Relaxed structures: amorphous Si18Se53.3S28.7

A learned potential made each cell by melting and quenching, and set its density. DFT then relaxed only the atoms.

A cell of the glass (S23Se42Si14), relaxed in r2SCAN-D3:
79
Lattice="13.6105 0 0 0 13.6105 0 0 0 13.6105" pbc="T T T"
Se 10.898 7.204 0.317
Se 5.679 4.328 0.425
S 10.95 3.564 0.998
Se 11.712 10.605 1.366
Si 8.856 3.739 1.554
Se 6.649 9.93 1.559
Se 5.4 7.88 1.788
Se 10.039 12.295 1.751
Se 1.101 3.593 2.015
S 12.443 7.352 1.957
Se 2.606 1.562 2.13
Se 8.248 1.661 2.223
S 2.495 9.979 2.194
Se 4.888 13.237 2.365
Si 11.385 8.963 2.865
Si 4 8.911 3.278
Se 8.381 4.919 3.448
S 9.371 8.442 3.393
Se 1.855 11.384 3.81
S 1.566 4.242 4.031
Si 4.061 12.116 4.016
Se 3.582 5.236 4.118
Si 7.915 2.805 4.182
S 5.117 10.259 4.504
Se 5.741 2.606 4.846
S 12.125 9.399 4.846
Se 7.694 12.944 4.805
Se 3.261 7.442 4.88
Si 10.227 8.621 5.32
Si 5.954 0.504 5.745
Se 9.481 2.441 5.814
S 4.066 13.175 5.932
Se 11.627 12.859 6.152
Se 6.801 6.183 6.318
Se 10.343 6.536 6.468
Si 8.604 0.479 6.591
Se 8.754 9.638 6.719
Se 0.449 7.003 6.782
Se 2.657 10.012 7.091
Se 0.058 12.815 7.172
S 0.768 1.34 7.368
Si 8.297 7.506 7.423
Se 2.738 4.01 7.647
S 6.817 0.727 7.717
S 10.061 13.087 7.783
Se 0.691 9.171 7.905
Si 12.26 6.417 7.964
Se 5.986 5.125 8.264
S 3.86 5.764 8.272
S 4.391 9.254 8.289
Se 12.09 4.24 8.572
Si 1.082 1.368 9.482
Se 7.785 7.514 9.591
S 12.048 7.414 9.807
Se 2.096 3.367 9.884
Se 4.461 10.458 10.108
Se 9 9.562 10.175
S 2.213 13.309 10.197
Si 11.875 5.387 10.533
S 8.414 0.952 10.839
Se 12.827 1.113 10.757
Se 12.945 11.046 10.949
S 6.401 0.359 11.167
S 5.344 2.03 11.445
S 9.985 5.077 11.439
Se 1.799 8.149 11.381
Se 9.64 12.92 11.541
Si 0.505 12.954 11.465
Se 3.937 8.946 11.852
S 13.145 4.907 12.179
Se 8.852 9.403 12.435
Se 0.232 9.472 12.477
Se 6.761 10.517 12.983
Si 11.242 5.078 13.174
Se 2.519 0.975 13.532
S 5.286 2.247 13.546
S 7.817 4.567 13.492
S 0.997 12.868 13.509
Se 10.672 0.004 13.584

A cell of the glass (S23Se43Si15), relaxed in r2SCAN-D3:
81
Lattice="13.7202 0 0 0 13.7202 0 0 0 13.7202" pbc="T T T"
Si 13.308 0.854 0.039
Si 10.474 0.434 0.077
Se 12.176 12.604 0.147
Se 3.192 3.585 0.2
Se 9.519 6.986 0.215
Si 2.26 1.533 0.355
Se 2.914 10.771 0.509
Se 9.624 10.441 0.601
S 4.021 0.351 0.713
Se 5.856 6.229 0.726
S 6.696 2.697 0.992
S 2.417 7.164 1.265
Si 1.548 9.111 1.31
Se 4.966 10.012 1.312
S 0.702 1.367 1.789
S 9.373 0.559 1.886
Se 8.632 9.417 2.56
S 11.047 4.019 2.877
Se 6.532 5.993 2.947
Se 10.561 12.718 3.07
Se 11.773 7.434 3.3
Se 9.967 5.867 3.384
Se 0.82 9.703 3.374
Se 4.637 9.675 3.665
Se 4.885 4.507 3.929
Se 10.461 9.229 3.996
Se 2.497 13.01 4.043
Si 2.708 10.74 4.207
Se 7.354 11.512 4.771
Si 10.868 3.342 4.892
S 8.765 2.996 5.051
Se 9.492 12.618 5.09
Se 12.142 1.497 5.308
S 13.043 11.758 5.733
S 2.788 6.807 5.876
Se 6.037 12.966 5.917
Se 4.578 5.303 6.034
S 11.764 4.704 6.278
Si 2.343 12.74 6.296
Se 2.848 10.509 6.468
S 1.378 3.228 6.624
Se 12.936 9.789 6.683
Si 12.966 3.018 6.781
Se 8.668 1.915 6.995
S 3.603 0.489 7.232
Se 0.3 13.027 7.29
S 7.924 7.102 7.54
S 2.313 7.363 7.721
Se 6.252 8.508 7.716
Se 10.83 9.792 7.722
Se 5.951 12.135 8.269
Se 0.305 6.536 8.424
Se 7.485 10.499 8.423
Se 7.595 3.269 8.512
Si 1.358 2.712 8.688
Se 10.032 12.831 8.934
Se 12.83 2.584 9.027
Se 2.475 0.726 9.134
Se 9.364 4.504 9.498
Si 8.515 6.597 9.538
S 11.062 10.896 9.583
S 2.398 3.975 10.046
Si 1.064 5.614 10.361
S 10.154 7.674 10.382
Se 10.499 0.646 10.549
S 7.033 7.088 11.028
Se 5.469 1.85 11.496
Se 5.97 4.167 11.452
Se 12.83 5.207 11.508
S 2.251 6.941 11.532
Si 8.773 7.908 11.996
S 9.033 0.261 12.257
S 1.163 0.895 12.332
Se 8.132 10.031 12.569
Se 9.263 4.735 13.332
Si 1.087 6.967 13.332
S 11.687 2.174 13.408
Si 6.996 4.449 13.525
S 13.718 5.159 13.551
Se 13.537 8.859 13.572
Si 4.921 2.124 13.666

A cell of the glass (S23Se43Si14), relaxed in r2SCAN-D3:
80
Lattice="13.6723 0 0 0 13.6723 0 0 0 13.6723" pbc="T T T"
S 10.045 6.313 0.087
Se 13.288 9.28 0.093
S 8.418 11.204 0.137
S 4.184 11.742 0.077
Se 12.861 3.922 0.202
Si 10.632 4.276 0.247
Si 9.387 1.883 0.731
Se 1.862 9.301 0.757
S 7.481 0.945 0.875
Si 5.287 5.729 0.855
S 10.624 0.187 1.139
S 3.283 5.267 1.421
Se 6.139 7.772 1.356
Si 8.73 12.94 1.375
Si 4.32 3.393 1.703
S 6.288 4.155 1.913
S 9.755 3.518 2.046
Se 13.616 5.354 2.005
S 0.15 1.112 2.83
Se 13.554 12.643 3.128
Se 4.37 10.045 3.19
S 8.086 12.1 3.23
Se 3.652 2.104 3.453
S 11.472 7.847 3.501
Se 5.394 7.937 3.592
S 9.514 8.041 3.626
Se 12.104 5.635 3.7
Se 7.831 0.282 4.419
Se 11.657 12.759 4.577
Se 0.794 9.392 4.813
Se 0.584 1.785 4.921
S 5.284 2.593 4.897
Si 2.925 10.214 4.934
S 2.758 12.341 5.014
S 10.678 2.511 5.287
S 4.784 12.758 5.299
Se 5.283 4.725 5.37
Se 1.777 5.946 5.439
Si 12.213 1.056 5.639
Se 8.902 8.032 5.902
Si 1.681 8.009 6.403
Se 8.884 13.146 6.441
Si 3.424 5.011 6.716
Se 3.723 9.015 6.707
Se 10.865 8.255 7.042
Se 4.804 0.168 7.239
Se 12.372 4.987 7.208
Si 10.414 2.351 7.396
Se 11.232 10.629 7.511
S 2.742 3.193 7.608
Se 8.406 1.289 7.827
Se 12.215 1.04 7.925
Se 10.336 4.421 8.349
Se 0.405 8.076 8.339
Se 4.131 6.173 8.538
Se 3.826 12.224 8.611
Se 0.158 5.793 8.828
Se 1.654 13.105 8.914
Se 8.158 9.251 9.094
Se 6.586 11.065 9.192
Si 3.622 4.081 9.332
Se 12.064 10.873 9.689
Se 5.381 2.853 10.106
S 6.976 7.853 10.289
Se 3.436 9.655 10.903
Se 1.663 0.113 11.128
S 2.477 4.243 11.121
Se 10.737 12.15 11.133
Si 5.586 10.439 11.167
Se 11.084 7.03 11.896
Si 4.383 3.701 11.979
S 6.859 8.924 12.055
S 5.442 12.303 12.187
Se 0.685 11.934 12.259
S 5.585 5.433 12.426
Se 13.306 7.311 12.356
S 9.842 2.841 12.537
Si 2.573 10.725 12.747
Se 10.431 10.763 13.055
Se 4.071 2.068 13.532

A cell of the glass (S23Se43Si15), relaxed in r2SCAN-D3:
81
Lattice="13.7202 0 0 0 13.7202 0 0 0 13.7202" pbc="T T T"
S 13.31 10.265 0.056
S 8.378 7.041 0.41
Si 10.454 7.439 0.481
S 7.81 3.727 1.219
S 11.566 5.898 1.432
S 6.843 0.319 1.541
Se 3.847 2.537 1.741
Se 2.475 10.662 1.746
S 10.815 9.031 1.875
Si 0.282 10.145 2.092
S 10.101 1.114 2.219
Si 8.092 1.872 2.294
Se 4.138 7.594 2.28
Se 13.562 13.408 2.448
Se 5.57 5.771 2.457
Se 4.946 0.679 2.644
Si 11.888 7.472 2.867
Se 12.835 3.4 3.131
Se 0.345 8.093 3.106
Se 7.946 9.801 3.058
S 5.818 10.506 3.191
Se 4.145 4.151 3.414
S 12.927 11.488 3.363
S 8.944 11.699 3.485
Si 10.919 2.349 3.769
Se 1.376 0.466 4.066
S 9.482 3.872 4.198
Se 4.728 8.906 4.165
Se 7.727 2.497 4.482
Si 13.65 2.087 4.813
Se 10.97 6.854 4.854
Se 10.904 9.119 5.527
Se 11.685 1.19 5.587
Se 8.817 12.132 5.647
Se 6.919 13.481 5.764
Se 1.001 3.682 6.05
Se 5.126 11.929 6.151
S 3.603 1.328 6.379
Se 12.795 9.624 6.752
S 8.389 5.512 7.135
Se 7.465 9.036 7.29
Si 2.24 2.477 7.526
Se 2.514 10.052 7.545
Si 4.2 13.364 7.628
Se 10.171 4.784 8.194
Se 7.137 6.925 8.31
Se 2.355 12.251 8.444
S 10.369 11.184 8.676
S 1.064 1.291 8.849
Se 9.606 2.611 8.925
Se 3.048 4.008 9.025
S 3.192 8.552 8.992
Se 11.955 9.689 8.977
Se 8.324 10.393 8.994
Se 5.827 0.402 9.088
Si 1.377 2.973 10.167
S 13.292 4.088 10.282
S 5.19 10.961 10.342
Se 1.588 8.097 10.45
Se 9.405 7.258 10.776
S 12.214 0.808 10.874
Se 4.549 0.694 11.046
Si 9.098 2.767 11.151
S 7.364 3.973 11.439
Se 8.721 0.552 11.625
Si 12.406 2.777 11.735
Si 4.174 12.23 11.712
S 5.946 8.097 12.033
Se 1.904 12.234 11.977
Se 11.218 8.024 12.123
Si 6.104 10.235 12.126
Se 2.006 2.321 12.263
Se 10.888 0.021 12.437
S 10.593 3.671 12.39
Si 8.048 8.181 12.353
Se 2.572 8.479 12.557
Se 8.327 10.441 12.563
Se 6.404 3.206 13.295
Si 1.676 10.443 13.339
S 5.071 11.487 13.517
Se 0.056 2.796 13.555

A cell of the glass (S23Se42Si14), relaxed in r2SCAN-D3:
79
Lattice="13.6105 0 0 0 13.6105 0 0 0 13.6105" pbc="T T T"
S 3.656 5.184 0.143
Se 13.018 9.004 0.115
Se 5.834 2.409 0.273
Se 3.12 9.684 0.305
Se 3.667 11.986 0.531
Se 5.533 6.149 0.762
Se 9.23 8.771 0.869
Se 9.567 2.962 0.991
Se 2.437 6.62 1.424
Se 7.769 12.178 1.413
S 0.432 5.726 1.542
Se 11.018 4.521 1.799
S 6.737 4.807 2.048
Se 4.591 1.773 2.202
Si 8.076 10.099 2.327
Se 12.512 12.834 2.459
S 6.274 8.953 2.581
S 12.299 1.287 3.297
Se 1.213 10.13 3.413
S 11.25 7.652 3.484
Se 9.141 6.929 3.662
Se 5.89 0.92 3.876
Se 10.274 1.702 3.997
Se 5.783 4.695 4.105
S 9.123 10.54 4.138
Si 0.072 11.958 4.208
Si 5.499 9.27 4.539
S 12.398 6.397 4.651
S 4.581 11.194 4.737
Se 6.985 2.917 4.853
Se 3.667 7.957 4.901
Si 8.83 8.642 5.141
Si 2.789 10.052 5.078
S 1.487 13.266 5.16
S 12.528 11.43 5.92
S 6.892 8.674 6.053
Se 13.287 3.39 6.154
Se 10.171 1.207 6.348
Si 11.34 6.455 6.531
S 9.921 4.835 6.554
Si 0.769 12.062 6.789
Se 10.243 8.429 6.936
Si 11.161 3.138 7.002
S 2.072 10.37 7.083
Se 5.439 0.089 7.382
Se 6.168 4.947 7.726
S 12.816 6.446 8.089
Si 13.289 4.349 8.23
Se 4.134 1.772 8.407
Se 0.487 13.324 8.643
S 6.613 6.626 9.037
Se 5.018 8.181 8.956
Se 6.411 12.469 9.12
Se 11.641 3.153 9.248
S 8.495 13.224 9.194
Se 1.686 4.189 9.319
Se 5.59 3.269 9.382
Se 13.307 9.866 9.9
Si 0.849 11.792 10.322
Se 8.559 1.378 10.481
S 2.948 11.502 10.616
Se 3.576 7.709 10.706
S 8.655 8.827 10.927
Se 10.651 7.785 10.981
Se 0.724 4.216 11.436
Se 0.45 6.582 11.592
Si 11.978 9.533 11.741
S 3.07 1.207 12.028
Se 5.288 0.986 12.103
S 10.756 11.221 12.151
Se 0.294 12.804 12.284
Si 2.59 12.764 12.31
S 9.143 0.483 12.478
Se 4.726 8.647 12.57
Si 8.995 10.072 12.624
Se 7.126 11.353 12.905
Se 10.904 1.464 13.248
S 11.023 5.863 13.563
Si 12.976 6.716 13.568

A cell of the glass (S23Se43Si14), relaxed in r2SCAN-D3:
80
Lattice="13.6723 0 0 0 13.6723 0 0 0 13.6723" pbc="T T T"
Se 8.3 2.551 0.518
Se 2.603 4.719 0.576
Se 0.518 3.544 0.709
S 5.349 6.976 0.733
Se 13.094 7.289 0.886
S 9.23 12.233 1.023
Se 10.77 7.042 1.21
Se 7.063 12.851 1.364
Se 6.675 3.84 1.615
S 13.177 11.82 1.901
S 2.821 12.924 2.007
S 11.12 1.129 2.269
Se 9.795 10.766 2.487
Se 10.458 5.246 2.637
Se 4.816 6.407 2.835
Se 3.038 2.681 3.142
S 5.158 10.524 3.209
Si 1.087 12.441 3.165
Si 12.121 13.139 3.228
Se 5.008 1.486 3.577
Si 3.699 12 3.727
S 10.503 2.012 4.012
Se 8.297 1.539 4.239
Se 6.671 6.279 4.213
S 0.094 0.269 4.322
Se 10.585 11.958 4.417
S 1.959 11.062 4.531
Se 2.882 4.456 4.674
Se 7.391 8.463 4.748
Se 13.098 3.945 4.757
Se 10.173 6.106 4.826
S 4.483 13.556 5.019
Si 5.384 9.508 5.085
S 13.579 7.513 5.596
Si 12.254 5.835 5.712
Se 3.711 8.151 5.812
S 1.264 3.779 5.99
Si 8.397 1.351 6.515
S 5.441 10.904 6.715
S 6.543 2.124 7.277
Se 8.765 12.872 7.273
Se 9.857 2.854 7.411
Si 4.02 9.557 7.598
Si 13.366 7.528 7.726
Se 12.302 12.968 7.779
Se 13.081 1.576 8.027
Se 11.946 5.768 7.983
S 2.353 10.743 8.178
Se 1.635 1.344 8.511
Si 7.889 3.231 8.502
Se 12.691 9.515 8.613
S 7.28 5.245 8.829
S 1.551 7.291 8.773
S 10.374 12.999 8.805
Se 4.865 8.336 9.311
Si 1.196 9.34 9.328
S 5.539 12.037 9.919
Se 8.165 9.543 10.049
Si 5.976 10.007 10.425
S 7.988 2.57 10.524
Se 12.277 3.321 10.836
Si 7.16 4.52 10.847
Se 1.703 1.434 10.929
S 3.818 1.058 11.355
Se 1.139 11.986 11.365
Se 1.451 9.638 11.573
Se 12.434 12.114 11.733
Se 5.092 4.367 11.79
Se 4.344 12.613 11.774
Se 11.007 1.621 11.858
S 11.817 5.15 12.045
Se 8.827 10.63 12.067
Se 1.855 5.898 12.265
Se 8.182 5.84 12.379
Se 5.393 9.717 12.631
S 12.247 0.213 13.021
Se 7.114 0.722 13.326
Si 13.526 5.439 13.269
Si 6.292 5.25 13.525
Se 7.573 9.293 13.488
